Relaxed structures: P3121 GeO2(10-11) on I4/mmm Na2HgO2(001)

1 cell of GeO2(10-11) on 3 of Na2HgO2(001), with [1-210] along [1-10]; the film is strained by +0.3% and −3.9% in the plane and +1.1% along its normal. The learned potential PET-MAD placed the film on the substrate, for up to three pairs of terminations. DFT then relaxed up to 6 Å on each side of the interface, with the rest of the substrate held and the rest of the film rigid, and the same atoms of each slab alone.

The interface (18 Ge, 9 Hg, 18 Na and 54 O atoms), relaxed in r2SCAN+rVV10:
99
Lattice="3.349 3.349 0 -6.698 3.349 0 0 0 53.76" pbc="T T F"
Na -1.667 1.675 7.034
Na -5.016 5.024 7.034
Na -1.667 5.024 7.034
O -6.688 3.348 7.354
O -3.339 3.348 7.354
O 0.01 3.348 7.354
Hg -6.691 3.352 9.347
Hg -3.342 3.352 9.347
Hg 0.007 3.352 9.347
O -3.351 3.348 11.329
O -0.002 3.348 11.329
O 3.347 3.348 11.329
Na -1.675 1.675 11.69
Na 1.675 1.675 11.69
Na -1.674 5.024 11.69
Na 0 0 13.616
Na -3.349 3.349 13.616
Na 0 3.349 13.616
O -1.675 1.675 13.986
O 1.675 1.675 13.986
O -1.674 5.024 13.986
Hg -1.675 1.675 15.981
Hg 1.675 1.675 15.981
Hg -1.674 5.024 15.981
O -1.675 1.675 17.976
O 1.675 1.675 17.976
O -1.674 5.024 17.976
Na 0 0 18.346
Na -3.349 3.349 18.346
Na 0 3.349 18.346
Na -1.738 5.06 20.247
Na -1.62 1.628 20.267
Na 1.671 1.69 20.346
O -3.508 3.331 20.59
O 0.138 3.379 20.647
O -0.006 0.004 20.744
Hg -3.126 3.317 22.532
Hg -0.317 3.347 22.577
Hg -6.547 3.34 22.742
O -1.754 3.313 24.062
O -6.353 3.317 24.692
Na -1.384 1.731 25.663
Na -4.709 4.884 25.748
Na -1.603 4.941 25.714
O 0.383 3.394 26.026
O -2.987 3.321 26.607
O -5.42 3.102 27.682
Ge 0.347 3.22 27.729
O -0.676 1.821 28.131
Ge -3.676 2.914 28.105
O 1.928 2.574 28.245
Ge -0.07 0.254 28.658
O -0.227 4.58 28.664
O -3.282 3.863 29.532
O -6.297 3.558 30.336
O 1.087 3.268 31.113
Ge -3.217 3.376 31.202
O -1.629 2.771 31.641
Ge 2.732 3.039 31.652
O -0.88 5.381 31.665
Ge -0.277 3.785 32.056
O -3.741 4.734 32.163
O -0.172 0.689 33.011
O 0.216 3.658 33.737
O -2.433 3.462 34.539
Ge -0.055 0.206 34.69
O -5.147 2.964 35.057
Ge -0.791 3.207 35.091
O -4.406 5.557 35.154
Ge -3.792 3.958 35.508
O -0.588 1.561 35.641
O -0.322 4.188 36.453
O -3.283 3.808 37.179
O -5.932 3.612 37.98
Ge -0.205 3.705 38.131
O 1.401 3.114 38.498
Ge -4.29 3.357 38.532
O -1.207 2.358 38.596
Ge -0.593 0.758 38.95
O -0.738 5.06 39.083
O -3.821 4.338 39.894
O -0.084 0.609 40.62
O 0.616 3.762 41.421
Ge -3.631 3.847 41.541
O -2.012 3.322 41.822
Ge 2.246 3.64 41.987
O -4.644 2.558 42.099
Ge -0.7 4.275 42.472
O -4.139 5.259 42.619
O -0.644 1.397 43.219
O -0.043 4.131 44.057
O -2.606 3.958 44.539
Ge -4.084 4.782 44.577
O -5.438 3.769 44.84
Ge -0.383 1.056 44.939
O 2.175 2.904 45.362
Ge -1.072 4.029 45.554
O -0.84 2.313 45.985
O -0.925 5.195 46.707

The strained slab of P3121 GeO2(10-11) alone (18 Ge and 36 O atoms), relaxed in r2SCAN+rVV10:
54
Lattice="3.349 3.349 0 -6.698 3.349 0 0 0 33.6" pbc="T T F"
O -0.051 4.728 7.009
O -5.61 2.957 7.567
O -0.768 1.837 7.873
Ge 0.115 3.317 8.094
Ge -4.159 2.355 8.309
O 1.721 2.66 8.254
Ge -0.21 0.299 8.492
O -3.438 3.596 9.321
O -0.729 4.254 9.354
O -6.373 3.623 10.158
O 1.055 3.319 11.04
Ge -3.245 3.359 11.072
O -1.656 2.792 11.541
Ge 2.71 3.1 11.53
O -0.917 5.468 11.752
O -3.746 4.778 11.928
Ge -0.325 3.835 11.975
O -0.176 0.688 12.912
O 0.212 3.656 13.638
O -2.436 3.461 14.439
Ge -0.059 0.205 14.59
O -5.151 2.963 14.957
Ge -0.794 3.206 14.991
O -4.409 5.555 15.055
Ge -3.795 3.956 15.408
O -0.591 1.56 15.542
O -0.326 4.187 16.353
O -3.287 3.806 17.079
O -5.935 3.611 17.88
Ge -0.209 3.704 18.031
O 1.397 3.113 18.398
Ge -4.293 3.356 18.433
O -1.21 2.356 18.496
Ge -0.596 0.757 18.85
O -0.741 5.059 18.983
O -3.825 4.337 19.794
O -0.088 0.607 20.52
O 0.613 3.761 21.322
Ge -3.634 3.846 21.442
O -2.016 3.321 21.722
Ge 2.243 3.639 21.887
O -4.648 2.556 21.999
Ge -0.704 4.274 22.372
O -4.143 5.258 22.519
O -0.647 1.395 23.119
O -0.047 4.13 23.957
O -2.61 3.957 24.439
Ge -4.088 4.781 24.477
O -5.442 3.767 24.74
Ge -0.386 1.055 24.839
O 2.171 2.902 25.262
Ge -1.075 4.028 25.454
O -0.843 2.312 25.885
O -0.928 5.194 26.607
